Relaxed structures: amorphous Ti64Ni36

A learned potential made each cell by melting and quenching, and DFT then relaxed it at 0 K.

A cell of the glass, with its volume free (36 Ni and 64 Ti atoms), relaxed in r2SCAN:
100
Lattice="11.3365 0 0 0 11.3365 0 0 0 11.3365" pbc="T T T"
Ti 0.809 6.48 0.041
Ti 1.231 3.492 0.322
Ni 2.96 1.067 0.375
Ni 7.622 2.224 0.641
Ni 6.224 6.902 0.679
Ti 3.559 7.091 0.656
Ti 4.025 3.873 0.905
Ti 8.756 6.398 0.938
Ni 0.22 1.354 1.008
Ti 9.705 3.754 1.022
Ni 10.509 8.256 1.197
Ti 5.747 9.278 1.155
Ti 6.725 4.534 1.478
Ti 1.397 10.486 1.575
Ni 9.97 10.942 1.831
Ni 5.355 2.095 1.911
Ti 7.158 0.273 1.952
Ni 1.541 8.011 2.035
Ti 8.365 9.18 2.172
Ti 11.058 6.032 2.377
Ni 9.443 1.82 2.506
Ti 2.454 2.024 2.508
Ti 2.244 4.955 2.469
Ni 4.603 5.951 2.504
Ti 4.202 11.175 2.453
Ni 0.177 3.24 2.684
Ti 6.62 7.048 3.178
Ti 3.914 8.457 3.228
Ti 7.385 2.607 3.444
Ti 8.781 4.961 3.44
Ni 9.265 7.366 3.427
Ti 10.948 9.251 3.567
Ti 0.209 0.747 3.656
Ti 4.485 3.656 3.66
Ti 6.404 9.838 3.829
Ti 1.78 7.054 4.179
Ti 8.768 0.109 4.306
Ni 0.401 4.946 4.334
Ti 2.125 10.226 4.321
Ti 5.397 1.082 4.659
Ti 10.083 2.893 4.79
Ni 6.429 4.445 4.832
Ti 1.724 3.132 4.914
Ni 3.11 1.288 5.118
Ti 4.456 6.081 5.213
Ti 8.647 8.924 5.374
Ti 10.496 6.52 5.498
Ni 4.235 10.408 5.523
Ti 7.518 6.563 5.691
Ti 5.57 8.466 5.816
Ni 0.451 8.533 5.899
Ni 8.649 4.391 6.008
Ti 10.802 10.609 6.137
Ni 0.064 1.603 6.268
Ti 2.713 8.243 6.314
Ti 4.227 3.356 6.42
Ti 7.119 2.495 6.457
Ti 2.095 5.391 6.523
Ni 9.005 0.856 6.701
Ni 11.139 4.328 6.677
Ti 6.983 10.832 6.684
Ti 2.105 11.275 7.009
Ni 9.808 8.152 7.342
Ti 4.839 0.968 7.469
Ti 6.379 5.114 7.6
Ni 4.722 6.915 7.576
Ti 1.676 2.586 7.709
Ni 0.507 6.862 7.718
Ti 9.184 5.747 7.949
Ti 9.773 2.802 7.978
Ti 7.164 7.934 8.145
Ti 4.161 9.498 8.069
Ni 3.522 4.734 8.367
Ni 10.914 0.469 8.477
Ni 5.664 3.136 8.567
Ti 0.863 9.292 8.551
Ti 9.07 10.143 8.56
Ti 7.427 1.244 8.996
Ti 0.728 4.833 9.017
Ti 2.767 7.115 9.121
Ni 3.359 0.23 9.215
Ti 6.27 10.285 9.303
Ti 3.491 2.718 9.74
Ti 10.226 7.543 9.716
Ni 11.285 2.655 9.893
Ti 7.879 3.796 9.91
Ni 7.711 6.184 10.006
Ni 5.167 8.063 10.03
Ti 1.226 0.573 10.129
Ti 5.256 5.552 10.115
Ni 10.066 5.018 10.355
Ni 2.735 5.175 10.69
Ti 7.867 8.598 10.747
Ti 9.549 1.318 10.854
Ni 5.756 3.021 10.89
Ni 1.271 8.805 10.949
Ti 3.43 9.779 10.875
Ti 10.497 10.04 10.972
Ti 5.302 0.665 11.139
Ni 7.935 10.906 11.141

A cell of the glass, with its volume free (36 Ni and 64 Ti atoms), relaxed in r2SCAN:
100
Lattice="11.3424 0 0 0 11.3424 0 0 0 11.3424" pbc="T T T"
Ni 10.04 9.371 0.024
Ti 6.472 0.506 0.163
Ti 5.465 3.887 0.341
Ti 1.402 6.614 0.389
Ti 3.819 1.657 0.492
Ti 7.368 7.612 0.474
Ni 8.837 0.227 0.586
Ti 10.248 2.146 0.587
Ni 3.619 10.524 0.692
Ti 10.228 5.045 0.771
Ti 1.18 9.32 0.777
Ti 1.289 0.772 0.952
Ni 0.819 3.61 1.022
Ni 7.73 5.237 1.117
Ni 6.035 9.564 1.339
Ti 7.745 2.788 1.683
Ti 3.847 8.366 1.815
Ni 8.393 9.309 1.775
Ti 10.517 7.613 1.938
Ni 3.476 5.729 2.009
Ti 10.496 10.77 2.135
Ni 5.62 2.05 2.251
Ni 5.778 6.633 2.283
Ti 3.249 3.381 2.424
Ti 4.657 11.126 2.798
Ti 7.399 0.002 2.944
Ti 1.139 5.299 2.907
Ni 9.48 1.488 2.958
Ti 0.509 2.365 3.101
Ni 1.831 7.619 3.087
Ti 2.002 10.347 3.112
Ti 8.094 6.481 3.216
Ti 9.732 4.144 3.387
Ti 5.834 4.366 3.387
Ni 2.56 1.267 3.541
Ti 6.242 8.648 3.724
Ni 0.047 9.117 3.733
Ti 8.975 9.056 4.027
Ti 3.94 6.731 4.171
Ni 3.859 9.085 4.415
Ti 7.56 2.414 4.509
Ti 10.638 6.777 4.605
Ti 4.784 1.93 4.666
Ti 11.221 0.12 4.915
Ni 0.585 3.919 4.938
Ni 8.74 0.172 4.955
Ti 3.225 4.223 4.994
Ni 8.283 4.709 5.146
Ni 6.079 6.095 5.076
Ni 9.954 2.397 5.3
Ni 1.639 6.062 5.439
Ti 5.834 10.9 5.385
Ti 1.66 8.504 5.609
Ti 3.022 10.981 5.621
Ti 1.808 2.017 5.805
Ni 10.375 9.349 5.99
Ti 8.218 6.966 6.093
Ti 5.899 3.83 6.348
Ti 10.544 4.859 6.548
Ti 7.923 9.692 6.495
Ti 5.591 8.372 6.56
Ti 7.361 1.287 6.884
Ti 3.967 6.265 6.913
Ni 3.766 3.127 7.15
Ni 9.685 0.131 7.262
Ti 10.712 7.543 7.428
Ti 0.835 10.612 7.443
Ti 8.366 3.589 7.55
Ti 4.434 0.859 7.56
Ti 10.943 2.171 7.562
Ni 6.527 5.826 7.594
Ni 1.654 7.104 7.6
Ti 1.825 4.442 7.869
Ti 3.352 9.128 7.959
Ni 2.003 1.402 8.131
Ni 9.056 5.997 8.351
Ti 6.639 10.748 8.586
Ti 7.386 7.945 8.825
Ti 9.496 9.666 8.775
Ni 5.093 7.337 8.954
Ti 4.648 4.669 9.071
Ti 6.232 2.363 9.182
Ti 8.776 1.306 9.378
Ni 0.358 5.932 9.401
Ti 10.213 4.028 9.464
Ni 2.807 6.378 9.479
Ti 0.843 8.626 9.457
Ni 3.589 2.531 9.585
Ti 2.43 10.964 9.843
Ni 4.689 0.296 9.929
Ti 7.321 5.31 9.962
Ti 1.13 2.429 10.065
Ti 11.12 0.014 10.165
Ti 9.858 7.196 10.437
Ti 5.167 9.304 10.445
Ni 7.753 9.789 10.648
Ni 8.119 3.202 10.711
Ni 3 8.427 10.697
Ti 2.73 4.405 11.1
Ti 4.673 6.45 11.288

A cell of the glass, with its volume free (36 Ni and 64 Ti atoms), relaxed in r2SCAN:
100
Lattice="11.3206 0 0 0 11.3206 0 0 0 11.3206" pbc="T T T"
Ti 3.351 6.026 0.11
Ni 0.816 5.798 0.39
Ti 8.46 9.167 0.394
Ti 5.228 8.172 0.586
Ti 1.865 3.567 0.817
Ti 2.111 8.268 0.829
Ni 11.083 9.239 0.826
Ni 9.317 2.311 0.887
Ti 9.864 6.859 0.9
Ni 5.535 5.606 1.113
Ni 6.012 10.785 1.24
Ti 1.637 11.118 1.288
Ni 0.341 1.786 1.386
Ti 3.79 1.401 1.519
Ni 5.762 3.227 1.788
Ti 9.813 0.037 2.08
Ti 7.276 1.495 2.06
Ti 10.853 4.34 2.092
Ti 8.005 4.439 2.105
Ni 3.581 3.911 2.344
Ti 7.183 7.297 2.347
Ni 0.34 7.146 2.514
Ti 4.1 9.958 2.54
Ni 4.327 7.308 2.62
Ni 9.607 8.73 2.698
Ti 2.325 5.839 2.953
Ti 0.648 9.552 3.122
Ti 7.465 10.068 3.057
Ni 9.985 2.252 3.199
Ti 5.373 5.183 3.442
Ti 1.421 2.748 3.599
Ti 9.448 6.333 3.62
Ni 2.664 0.274 3.692
Ni 5.621 0.379 3.652
Ni 0.245 0.558 3.787
Ti 4.289 2.299 4.168
Ni 6.737 3.168 4.271
Ti 2.813 8.287 4.335
Ni 0.364 5.303 4.351
Ti 8.193 1.241 4.559
Ni 8.257 8.172 4.639
Ti 5.716 8.265 4.737
Ti 9.59 3.907 4.84
Ni 3.021 4.259 4.928
Ti 9.784 10.177 4.902
Ti 0.064 7.724 5.112
Ti 7.385 5.73 5.319
Ni 4.411 6.356 5.3
Ni 6.821 10.354 5.371
Ti 4.114 10.666 5.44
Ti 1.235 10.242 5.622
Ni 2.104 6.456 5.745
Ti 10.6 1.499 5.901
Ti 1.993 1.348 6.013
Ti 5.375 4.094 6.068
Ti 5.701 1.331 6.411
Ti 1.052 4.133 6.352
Ti 9.776 6.033 6.666
Ni 3.78 8.417 6.712
Ti 7.912 2.862 6.945
Ti 8.31 11.31 6.944
Ti 7.979 8.271 6.958
Ni 10.403 8.608 7.29
Ti 5.674 6.812 7.388
Ti 3.337 2.861 7.462
Ti 1.648 8.279 7.616
Ti 5.72 9.79 7.563
Ni 0.596 6.144 7.674
Ti 3.36 5.659 7.771
Ti 11.302 10.827 7.921
Ti 10.326 3.581 8.012
Ti 2.796 10.741 8.057
Ni 0.829 1.942 8.219
Ti 7.85 5.208 8.458
Ni 9.721 1.239 8.574
Ti 5.68 3.526 8.662
Ni 7.096 0.849 8.802
Ti 4.676 0.888 8.972
Ti 8.752 10.029 9.124
Ni 8.966 7.476 9.234
Ni 6.635 8.053 9.279
Ti 1.748 4.342 9.412
Ti 3.993 8.169 9.449
Ti 10.587 5.724 9.646
Ni 1.758 6.987 9.731
Ti 11.019 8.502 9.794
Ti 8.304 2.687 9.887
Ni 5.261 5.937 9.865
Ni 1.606 9.833 10.114
Ti 2.193 1.467 10.257
Ti 6.266 10.157 10.256
Ti 11.034 2.974 10.569
Ti 10.756 0.007 10.689
Ti 4.182 3.55 10.919
Ni 6.707 4.089 10.969
Ti 7.43 6.484 10.993
Ti 3.765 10.519 11.022
Ti 5.999 1.644 11.061
Ni 8.189 0.293 11.191
Ni 9.181 4.606 11.204

A cell of the glass, with its volume free (36 Ni and 64 Ti atoms), relaxed in r2SCAN:
100
Lattice="11.348 0 0 0 11.348 0 0 0 11.348" pbc="T T T"
Ti 11.103 8.393 0.04
Ti 6.036 0.316 0.077
Ti 0.463 11.313 0.181
Ti 7.63 6.022 0.317
Ti 1.444 6.117 0.457
Ti 6.24 3.25 0.621
Ni 8.962 3.937 0.585
Ti 3.032 11.132 0.996
Ti 0.182 3.797 1.053
Ni 2.056 8.897 1.141
Ni 4.155 2 1.19
Ti 10.224 6.088 1.537
Ti 8.93 8.32 1.732
Ti 9.246 1.78 1.784
Ti 5.239 5.598 1.835
Ti 6.091 8.494 1.913
Ni 7.565 10.548 1.964
Ni 5.069 10.837 2.096
Ti 1.176 1.683 2.208
Ti 2.825 3.94 2.29
Ni 3.03 6.74 2.257
Ti 10.323 10.566 2.276
Ni 7.498 3.873 2.516
Ti 6.496 1.484 2.825
Ti 0.494 8.094 2.813
Ni 9.871 4.197 3.03
Ni 0.814 5.46 3.028
Ti 7.781 6.098 3.105
Ni 5.09 3.4 3.169
Ti 3.509 8.915 3.196
Ti 1.463 10.847 3.422
Ti 3.821 1.188 3.472
Ni 10.693 1.257 3.923
Ti 8.38 0.09 3.982
Ni 4.176 5.509 4.035
Ti 8.04 8.751 4.289
Ti 5.563 7.414 4.36
Ti 8.489 2.731 4.538
Ti 5.71 10.277 4.514
Ni 1.902 1.943 4.61
Ti 10.21 6.479 4.577
Ti 0.16 3.592 4.694
Ti 2.166 6.646 4.805
Ti 10.607 9.82 4.849
Ti 6.23 4.393 5.013
Ni 1.743 9.104 5.033
Ni 3.27 10.948 5.201
Ti 3.371 3.705 5.356
Ti 5.87 1.586 5.576
Ni 7.585 6.569 5.554
Ni 9.152 4.692 5.688
Ni 4.033 8.725 5.863
Ti 0.476 0.744 6.022
Ni 0.106 7.823 6.057
Ni 9.433 1.152 6.166
Ni 9.169 8.388 6.402
Ti 7.807 10.715 6.518
Ti 4.476 6.242 6.569
Ti 3.289 1.295 6.889
Ni 1.284 3.035 6.867
Ti 0.476 5.497 6.911
Ti 6.516 8.334 6.946
Ni 7.594 2.84 6.998
Ni 4.981 10.734 7.061
Ni 2.209 7.593 7.168
Ni 10.432 10.388 7.224
Ti 2.048 10.098 7.336
Ti 10.076 3.24 7.479
Ni 2.754 4.892 7.606
Ti 7.036 5.273 7.577
Ti 4.984 3.682 7.845
Ti 9.249 6.317 7.758
Ti 11.258 8.164 8.444
Ti 6.315 1.452 8.455
Ti 4.16 8.67 8.491
Ti 9.036 0.705 8.667
Ti 0.844 0.972 8.723
Ni 2.898 2.744 8.742
Ti 8.692 9.035 8.679
Ni 4.566 6.165 8.896
Ti 6.435 10.253 9.017
Ti 0.893 3.975 9.258
Ti 2.121 6.607 9.269
Ti 3.738 0.195 9.428
Ni 10.939 10.337 9.528
Ti 8.129 3.627 9.623
Ti 6.48 7.433 9.611
Ti 2.019 9.362 10.032
Ni 4.877 2.419 10.142
Ni 6.058 4.863 10.16
Ti 10.446 5.588 10.195
Ti 10.509 2.185 10.52
Ni 9.087 7.561 10.539
Ti 3.635 4.593 10.672
Ni 7.94 1.687 11
Ni 4.697 9.645 10.998
Ti 2.128 2.218 11.063
Ni 7.176 9.083 11.194
Ti 8.98 10.653 11.151
Ti 3.931 7.464 11.266

A cell of the glass, with its volume free (36 Ni and 64 Ti atoms), relaxed in r2SCAN:
100
Lattice="11.3312 0 0 0 11.3312 0 0 0 11.3312" pbc="T T T"
Ti 1.387 2.902 0.077
Ni 8.214 5.463 0.16
Ti 10.581 6.446 0.178
Ti 8.26 2.998 0.276
Ni 10.468 4.009 0.296
Ti 4.164 10.944 0.338
Ni 10.543 9.022 0.379
Ni 1.841 0.497 0.697
Ni 4.523 6.19 0.811
Ti 1.843 9.282 0.769
Ni 10.931 1.646 1.038
Ti 8.901 0.33 1.165
Ti 2.071 6.644 1.165
Ni 8.581 7.665 1.213
Ti 6.588 10 1.406
Ti 6.151 4.531 1.659
Ti 6.323 1.485 1.926
Ti 3.589 1.971 1.931
Ni 2.854 4.309 1.885
Ti 4.286 8.669 2.003
Ti 0.39 4.629 2.214
Ti 0.072 10.436 2.229
Ti 8.897 5.272 2.532
Ti 10.947 7.495 2.555
Ti 6.637 7.139 2.7
Ni 2.734 10.722 2.719
Ti 8.869 9.493 2.77
Ti 9.797 2.495 2.915
Ti 1.145 1.547 2.993
Ni 7.533 3.086 3.167
Ni 5.094 11.137 3.217
Ti 4.147 6.01 3.286
Ni 4.834 3.439 3.465
Ti 1.932 8.275 3.521
Ni 7.623 0.322 3.592
Ni 1.72 5.82 3.847
Ni 6.506 9.307 3.79
Ni 10.183 0.11 4.048
Ti 2.499 3.62 4.356
Ni 11.303 3.665 4.443
Ti 3.371 1.013 4.64
Ti 6.526 5.113 4.57
Ti 8.486 7.472 4.582
Ti 10.802 9.077 4.776
Ni 1.267 10.801 4.788
Ti 6.067 2.019 4.89
Ni 8.849 4.399 4.889
Ti 10.83 6.096 4.973
Ti 3.674 9.291 4.957
Ti 8.905 1.709 5.31
Ni 8.313 10.08 5.42
Ti 6.053 7.681 5.659
Ti 0.603 1.628 5.815
Ni 1.357 7.288 5.829
Ti 5.86 10.598 5.822
Ti 3.555 6.494 5.888
Ti 4.417 3.929 6.345
Ti 10.329 3.982 6.693
Ti 1.633 4.79 6.794
Ni 9.588 8.308 6.788
Ti 7.383 3.583 6.881
Ti 10.034 10.883 6.934
Ni 4.943 1.511 6.98
Ni 2.553 2.34 7.01
Ti 1.216 9.281 6.983
Ti 3.103 11.229 7.016
Ti 8.385 6.128 7.128
Ni 5.922 5.653 7.174
Ti 7.394 0.871 7.417
Ti 4.298 8.677 7.633
Ni 9.843 1.885 7.715
Ti 11.044 6.643 7.816
Ti 7.596 9.386 7.896
Ni 0.755 0.354 8.149
Ni 2.256 7.223 8.132
Ti 0.601 2.786 8.706
Ti 4.153 5.804 8.73
Ni 6.336 7.502 8.805
Ti 5.165 11.066 8.782
Ti 5.477 2.814 8.877
Ni 2.904 3.755 8.92
Ni 10.365 9.395 8.935
Ni 7.987 2.61 9.097
Ni 8.995 0.153 9.277
Ti 9.654 4.585 9.301
Ti 2.478 10.153 9.412
Ti 8.9 7.326 9.543
Ti 2.991 1.431 9.644
Ti 6.87 5.046 9.562
Ti 0.864 8.079 9.898
Ti 1.382 5.352 9.975
Ni 10.068 2.049 10.182
Ni 5.751 9.472 10.409
Ti 7.001 0.662 10.517
Ti 3.689 8.008 10.528
Ti 11.282 11.229 10.493
Ti 8.403 9.554 10.777
Ti 4.043 4.106 11.03
Ni 5.072 1.929 11.166
Ti 6.424 7.286 11.244

A cell of the glass, with its volume free (36 Ni and 64 Ti atoms), relaxed in r2SCAN:
100
Lattice="11.3415 0 0 0 11.3415 0 0 0 11.3415" pbc="T T T"
Ti 0.775 4.696 0.007
Ni 4.686 0.974 0.141
Ni 9.838 6.221 0.118
Ti 7.048 11.129 0.078
Ni 0.913 7.121 0.314
Ni 7.884 4.574 0.411
Ti 4.012 7.192 0.541
Ti 0.975 9.762 0.577
Ni 6.45 6.674 0.688
Ti 8.166 8.509 0.704
Ti 6.557 2.547 0.809
Ni 3.476 4.887 1.266
Ti 11.303 0.878 1.57
Ti 9.914 3.442 1.551
Ni 9.854 10.092 1.585
Ti 2.769 0.432 1.811
Ni 2.631 8.603 1.939
Ni 11.069 5.438 1.99
Ni 4.355 2.708 2.065
Ti 1.7 3.01 2.1
Ti 10.722 8.009 2.145
Ti 5.492 9.209 2.078
Ti 8.494 0.782 2.214
Ti 5.837 4.882 2.328
Ti 8.616 5.926 2.41
Ti 5.683 0.598 2.451
Ti 1.873 6.221 2.467
Ni 7.904 3.294 2.917
Ni 6.778 7.304 3.02
Ni 0.902 10.192 2.96
Ti 7.913 9.483 3.434
Ni 10.237 2.147 3.673
Ti 4.232 7.176 3.657
Ti 3.292 9.996 3.833
Ti 3.665 4.479 3.971
Ti 0.222 4.26 4.068
Ni 10.717 6.598 4.066
Ti 1.098 1.136 4.211
Ti 3.705 1.541 4.233
Ti 10.281 10.583 4.161
Ti 6.13 2.616 4.387
Ti 1.21 8.311 4.592
Ti 5.875 10.822 4.798
Ni 5.824 8.422 4.914
Ti 8.939 4.163 4.952
Ni 1.949 6.122 5.039
Ti 8.401 1.107 5.082
Ni 2.036 3.242 5.101
Ti 6.302 5.333 5.087
Ti 8.472 7.11 5.066
Ni 10.28 8.629 5.566
Ni 10.648 1.025 6.031
Ni 7.867 9.503 6.013
Ni 3.372 11.092 6.046
Ni 4.362 3.531 6.078
Ni 4.221 6.187 6.133
Ti 10.943 5.961 6.337
Ti 3.549 8.476 6.295
Ti 0.979 10.61 6.337
Ni 6.838 3.196 6.676
Ti 11.086 3.266 6.658
Ti 4.871 1.4 6.943
Ni 7.101 0.522 6.967
Ti 2.327 4.727 7.035
Ti 6.484 7.42 7.024
Ti 2.136 1.795 7.209
Ti 8.306 5.316 7.322
Ti 5.606 9.957 7.327
Ti 9.534 10.457 7.337
Ti 0.33 8.319 7.517
Ni 9.145 7.706 7.645
Ni 2.374 7.002 7.73
Ti 8.71 2.338 7.795
Ti 5.39 4.905 7.911
Ti 2.953 10.318 8.42
Ti 11.087 1.129 8.581
Ni 3.757 3.391 8.662
Ti 0.146 6.099 9.031
Ti 4.646 7.896 9.047
Ni 8.121 0.291 9.102
Ti 1.055 3.484 9.078
Ti 7.667 9.192 9.115
Ni 0.455 10.228 9.054
Ni 3.689 1.085 9.235
Ni 7.366 3.984 9.337
Ti 6.089 1.968 9.4
Ni 5.558 10.84 9.449
Ti 9.697 4.309 9.789
Ti 2.963 5.54 9.778
Ti 7.679 6.568 9.923
Ti 1.952 8.229 9.881
Ti 10.2 8.227 10.168
Ti 1.719 0.612 10.575
Ti 9.947 10.883 10.641
Ti 8.815 2.002 10.745
Ti 5.478 4.751 10.763
Ni 5.985 8.781 10.911
Ni 11.247 2.362 11.026
Ti 3.308 2.939 11.059
Ti 3.863 10.069 11.141
